Relaxed surfaces of InHf4N3 (P63/mmc)

Miller indices refer to the conventional cell with roughly a = 3.2 Å, c = 25.4 Å. A slab's termination, or an adsorbate's site, needn't be the most stable one. Unless it was free, the lattice is the bulk crystal's, which may come from another functional.

A (0001) slab with OH added as an adsorbate (HHf24In6N18O), relaxed in RPBE with the first 39 atoms held:
50
Lattice="0 5.6178 0 -4.8651 2.8089 0 0 0 38.2006" pbc="T T F"
In -1.622 0.936 6.159
In -3.243 3.745 6.159
In 0 3.745 6.159
Hf 0 0 8.753
Hf -1.622 2.809 8.753
Hf -3.243 5.618 8.753
N -3.243 1.873 10.054
N 0 1.873 10.054
N -1.622 4.681 10.054
Hf -1.622 0.936 11.31
Hf -3.243 3.745 11.31
Hf 0 3.745 11.31
N 0 0 12.677
N -1.622 2.809 12.677
N -3.243 5.618 12.677
Hf -3.243 1.873 14.044
Hf 0 1.873 14.044
Hf -1.622 4.681 14.044
N -1.622 0.936 15.3
N -3.243 3.745 15.3
N 0 3.745 15.3
Hf 0 0 16.597
Hf -1.622 2.809 16.597
Hf -3.243 5.618 16.597
In -3.243 1.873 19.104
In 0 1.873 19.104
In -1.622 4.681 19.104
Hf 0 0 21.61
Hf -1.622 2.809 21.61
Hf -3.243 5.618 21.61
N -1.622 0.936 22.908
N -3.243 3.745 22.908
N 0 3.745 22.908
Hf -3.243 1.873 24.164
Hf 0 1.873 24.164
Hf -1.622 4.681 24.164
N 0 0 25.53
N -1.622 2.809 25.53
N -3.243 5.618 25.53
Hf -1.622 0.936 26.89
Hf -3.243 3.745 26.891
Hf 0 3.745 26.898
N 0 1.885 28.162
N -1.611 4.676 28.162
N -3.254 7.484 28.162
Hf 0 0.005 29.426
Hf -1.626 2.806 29.427
Hf -3.239 5.615 29.426
O 0 3.745 30.727
H -4.861 6.556 31.697

A (0001) slab with OH added as an adsorbate (HHf24In6N18O), relaxed in RPBE with the first 39 atoms held:
50
Lattice="0 5.6178 0 -4.8651 2.8089 0 0 0 38.2006" pbc="T T F"
In -1.622 0.936 6.159
In -3.243 3.745 6.159
In 0 3.745 6.159
Hf 0 0 8.753
Hf -1.622 2.809 8.753
Hf -3.243 5.618 8.753
N -3.243 1.873 10.054
N 0 1.873 10.054
N -1.622 4.681 10.054
Hf -1.622 0.936 11.31
Hf -3.243 3.745 11.31
Hf 0 3.745 11.31
N 0 0 12.677
N -1.622 2.809 12.677
N -3.243 5.618 12.677
Hf -3.243 1.873 14.044
Hf 0 1.873 14.044
Hf -1.622 4.681 14.044
N -1.622 0.936 15.3
N -3.243 3.745 15.3
N 0 3.745 15.3
Hf 0 0 16.597
Hf -1.622 2.809 16.597
Hf -3.243 5.618 16.597
In -3.243 1.873 19.104
In 0 1.873 19.104
In -1.622 4.681 19.104
Hf 0 0 21.61
Hf -1.622 2.809 21.61
Hf -3.243 5.618 21.61
N -1.622 0.936 22.908
N -3.243 3.745 22.908
N 0 3.745 22.908
Hf -3.243 1.873 24.164
Hf 0 1.873 24.164
Hf -1.622 4.681 24.164
N 0 0 25.53
N -1.622 2.809 25.53
N -3.243 5.618 25.53
Hf -1.62 0.935 26.892
Hf -3.243 3.748 26.891
Hf -0.002 3.744 26.892
N -3.244 1.873 28.126
N 0 1.873 28.132
N -1.622 4.682 28.132
Hf -4.85 2.801 29.443
Hf -1.636 2.801 29.443
Hf -3.243 5.635 29.444
O -3.244 1.874 30.779
H -3.24 1.879 31.75
